Relaxed crystal structures

LuCdIn (P-62m), relaxed in r2SCAN:
{"group": "P-62m", "cell": {"a": 7.351, "c": 4.575}, "sites": [["Lu", "3f", 0.4394, 0, 0], ["Cd", "3g", 0.7545, 0, 0.5], ["In", "1a", 0, 0, 0], ["In", "2d", "1/3", "2/3", 0.5]]}

Y3Cu2AuIn3 (P-62m), relaxed in r2SCAN:
{"group": "P-62m", "cell": {"a": 7.483, "c": 4.036}, "sites": [["Y", "3f", 0.408, 0, 0], ["In", "3g", 0.733, 0, 0.5], ["Au", "1a", 0, 0, 0], ["Cu", "2d", "1/3", "2/3", 0.5]]}
